Relaxed surfaces of SnMoGa2Ta8 (P-3m1)

Miller indices refer to the conventional cell with roughly a = 4.6 Å, c = 11.3 Å. A slab's termination, or an adsorbate's site, needn't be the most stable one. Unless it was free, the lattice is the bulk crystal's, which may come from another functional.

A (10-12) slab (8 Ga, 4 Mo, 4 Sn and 32 Ta atoms), relaxed in r2SCAN:
48
Lattice="4.6272 0 0 0 13.8466 0 0 0 28.034" pbc="T T F"
Ta 2.314 0.124 7.73
Ga 0 2.343 7.741
Ta 2.314 4.116 7.834
Sn 0 9.307 8.899
Ga 0 4.909 9.043
Ta 2.314 6.787 9.062
Ta 2.314 11.574 9.076
Ta 0 13.775 9.163
Mo 2.314 2.095 9.299
Ta 2.314 4.532 10.579
Ta 2.314 9.211 10.648
Ta 0 7.017 10.673
Ta 0 2.231 10.841
Ta 0 11.578 10.82
Ta 2.314 13.715 10.793
Ta 0 4.619 12.342
Ga 2.314 2.248 12.353
Sn 2.314 6.871 12.361
Ta 0 9.231 12.369
Ga 2.314 11.358 12.434
Mo 0 13.804 12.456
Ta 0 2.252 13.916
Ta 2.314 4.488 13.978
Ta 0 11.542 14.015
Ta 2.314 13.761 14.019
Ta 0 6.969 14.056
Ta 2.314 9.205 14.118
Ga 0 0.099 15.6
Mo 2.314 11.5 15.578
Ta 2.314 2.226 15.665
Sn 0 4.586 15.673
Ta 2.314 6.838 15.692
Ga 0 9.209 15.681
Ta 2.314 9.226 17.193
Ta 0 11.589 17.241
Ta 2.314 13.726 17.214
Ta 0 2.246 17.385
Ta 2.314 4.44 17.361
Ta 0 6.925 17.455
Mo 0 9.362 18.735
Ta 2.314 11.528 18.871
Ta 0 4.67 18.972
Ga 2.314 6.548 18.991
Ta 0 13.73 18.958
Sn 2.314 2.15 19.135
Ta 0 7.341 20.2
Ga 2.314 9.114 20.293
Ta 0 11.333 20.304

A (10-12) slab (8 Ga, 4 Mo, 4 Sn and 32 Ta atoms), relaxed in r2SCAN with the first 24 atoms held:
48
Lattice="4.6272 0 0 0 13.8466 0 0 0 26.4384" pbc="T T F"
Ta 0 4.543 10.718
Sn 2.314 6.888 10.745
Ga 2.314 11.493 10.737
Mo 0 13.812 10.745
Ga 2.314 2.283 10.752
Ta 0 9.234 10.772
Ta 0 2.162 12.304
Ta 2.314 4.532 12.348
Ta 2.314 13.761 12.347
Ta 0 6.925 12.409
Ta 0 11.542 12.41
Ta 2.314 9.295 12.453
Ta 2.314 2.223 13.986
Sn 0 4.569 14.012
Ta 2.314 6.914 14.039
Ga 0 9.174 14.005
Mo 2.314 11.492 14.012
Ga 0 13.81 14.02
Ta 0 2.212 15.616
Ta 0 11.442 15.615
Ta 2.314 13.689 15.572
Ta 2.314 4.606 15.677
Ta 0 6.975 15.721
Ta 2.314 9.223 15.678
Sn 0 9.28 7.32
Ga 0 4.567 7.626
Ta 2.314 6.902 7.607
Ga 0 13.789 7.641
Mo 2.314 2.215 7.731
Ta 2.314 11.56 7.663
Ta 2.314 4.484 9.004
Ta 0 6.9 9
Ta 2.314 0 9.144
Ta 0 2.235 9.074
Ta 2.314 9.255 9.074
Ta 0 11.573 9.16
Ga 2.314 6.811 17.233
Mo 0 9.251 17.231
Ga 2.314 11.442 17.168
Sn 2.314 2.107 17.326
Ta 0 4.638 17.281
Ta 0 13.771 17.306
Ta 2.314 9.105 18.746
Ta 0 7.118 18.766
Ta 0 11.494 18.788
Ta 0 2.541 18.934
Ta 2.314 4.528 18.881
Ta 2.314 13.373 18.908

A (0001) slab (4 Ga, 2 Mo, 2 Sn and 16 Ta atoms), relaxed in r2SCAN with the first 10 atoms held:
24
Lattice="4.6272 0 0 0 8.0145 0 0 0 26.1914" pbc="T T F"
Ga 0 2.672 11.201
Ga 2.314 6.679 11.201
Ta 2.314 1.336 12.209
Ta 0 5.343 12.209
Mo 0 0 13.096
Mo 2.314 4.007 13.096
Ta 0 2.672 13.982
Ta 2.314 6.679 13.982
Ga 2.314 1.336 14.99
Ga 0 5.343 14.99
Sn 0 0.025 7.507
Ta 0 2.805 8.536
Ta 2.314 6.591 8.48
Ta 2.314 1.264 9.387
Ta 0 5.396 9.468
Ta 2.314 3.956 10.027
Ta 0 0.008 10.413
Ta 2.314 3.999 15.778
Ta 0 0.051 16.164
Ta 2.314 6.625 16.724
Ta 0 2.743 16.805
Ta 2.314 1.202 17.655
Ta 0 5.431 17.711
Sn 2.314 3.982 18.685

A (11-20) slab (10 Ga, 5 Mo, 5 Sn and 40 Ta atoms), relaxed in r2SCAN:
60
Lattice="8.0145 0 0 0 11.2914 0 0 0 24.1544" pbc="T T F"
Sn 0 0 6.788
Ta 2.701 0.944 7.456
Ta 5.391 1.9 7.461
Ta 0.054 2.899 7.548
Ga 2.751 3.754 7.49
Ga 5.264 7.537 7.49
Ta 7.961 8.393 7.548
Ta 2.624 9.392 7.461
Ta 5.313 10.348 7.456
Ta 5.426 4.716 7.696
Mo 0 5.646 7.654
Ta 2.588 6.576 7.696
Ta 6.788 0.901 9.558
Ta 1.227 10.39 9.558
Ta 1.437 1.966 9.717
Ta 6.578 9.325 9.717
Sn 4.007 0 9.801
Ta 4.167 2.907 9.77
Ta 1.371 4.806 9.78
Ta 6.643 6.486 9.78
Ta 3.847 8.385 9.77
Ga 6.841 3.655 9.881
Mo 4.007 5.646 9.859
Ga 1.174 7.636 9.881
Sn 0 0 12.077
Ta 2.69 1.1 12.077
Ta 5.495 1.848 12.077
Ta 0.207 2.888 12.077
Ga 2.803 3.849 12.077
Ta 5.424 4.686 12.077
Mo 0 5.646 12.077
Ta 2.591 6.606 12.077
Ga 5.212 7.443 12.077
Ta 7.807 8.403 12.077
Ta 2.52 9.444 12.077
Ta 5.325 10.191 12.077
Ga 6.841 3.655 14.274
Mo 4.007 5.646 14.295
Ga 1.174 7.636 14.274
Sn 4.007 0 14.354
Ta 1.437 1.966 14.437
Ta 4.167 2.907 14.384
Ta 1.371 4.806 14.375
Ta 6.643 6.486 14.375
Ta 3.847 8.385 14.384
Ta 6.578 9.325 14.437
Ta 6.788 0.901 14.597
Ta 1.227 10.39 14.597
Ta 5.426 4.716 16.458
Mo 0 5.646 16.5
Ta 2.588 6.576 16.458
Ta 0.054 2.899 16.607
Ta 7.961 8.393 16.607
Ta 2.701 0.944 16.699
Ta 5.391 1.9 16.693
Ga 2.751 3.754 16.664
Ga 5.264 7.537 16.664
Ta 2.624 9.392 16.693
Ta 5.313 10.348 16.699
Sn 0 0 17.366

A (01-14) slab (10 Ga, 5 Mo, 5 Sn and 40 Ta atoms), relaxed in r2SCAN with the first 12 atoms held:
60
Lattice="4.6272 0 0 0 19.6068 0 0 0 24.3408" pbc="T T F"
Ta 0 4.94 12.127
Ta 2.314 6.571 12.132
Ta 0 8.252 12.065
Ta 0 11.477 12.126
Ta 0 1.612 12.214
Sn 2.314 3.276 12.17
Ga 2.314 9.804 12.181
Mo 2.314 13.079 12.17
Ta 0 14.682 12.215
Ga 2.314 16.354 12.16
Ta 2.314 19.588 12.208
Ta 0 17.907 12.275
Sn 2.314 16.234 7.097
Ga 2.314 9.835 7.381
Ga 2.314 3.375 7.451
Ta 0 1.707 7.646
Ta 0 5.046 7.637
Mo 2.314 6.635 7.65
Ta 2.314 13.011 7.632
Ta 0 17.912 7.627
Ta 2.314 19.577 7.573
Ta 0 8.203 7.718
Ta 0 14.605 7.701
Ta 0 11.384 7.794
Ta 2.314 1.662 9.715
Ta 2.314 5.043 9.742
Ta 0 3.352 9.833
Ta 2.314 8.207 9.791
Ta 2.314 17.872 9.768
Ga 0 6.565 9.93
Mo 0 9.802 9.898
Ta 2.314 11.432 9.874
Ga 0 13.109 9.941
Ta 2.314 14.667 9.867
Ta 0 16.294 9.898
Sn 0 19.557 9.93
Sn 0 6.602 14.411
Ta 0 9.864 14.442
Ga 0 13.05 14.399
Mo 0 16.357 14.443
Ga 0 19.594 14.411
Ta 0 3.2 14.508
Ta 2.314 11.492 14.474
Ta 2.314 14.727 14.467
Ta 2.314 17.952 14.55
Ta 2.314 1.509 14.599
Ta 2.314 4.89 14.626
Ta 2.314 8.287 14.572
Ta 0 14.775 16.547
Ta 0 11.554 16.64
Ta 0 17.956 16.623
Ta 0 1.507 16.703
Ta 0 4.845 16.694
Ta 0 8.247 16.713
Ta 2.314 13.148 16.709
Mo 2.314 19.524 16.691
Ta 2.314 6.582 16.768
Ga 2.314 3.177 16.89
Ga 2.314 16.324 16.96
Sn 2.314 9.925 17.244
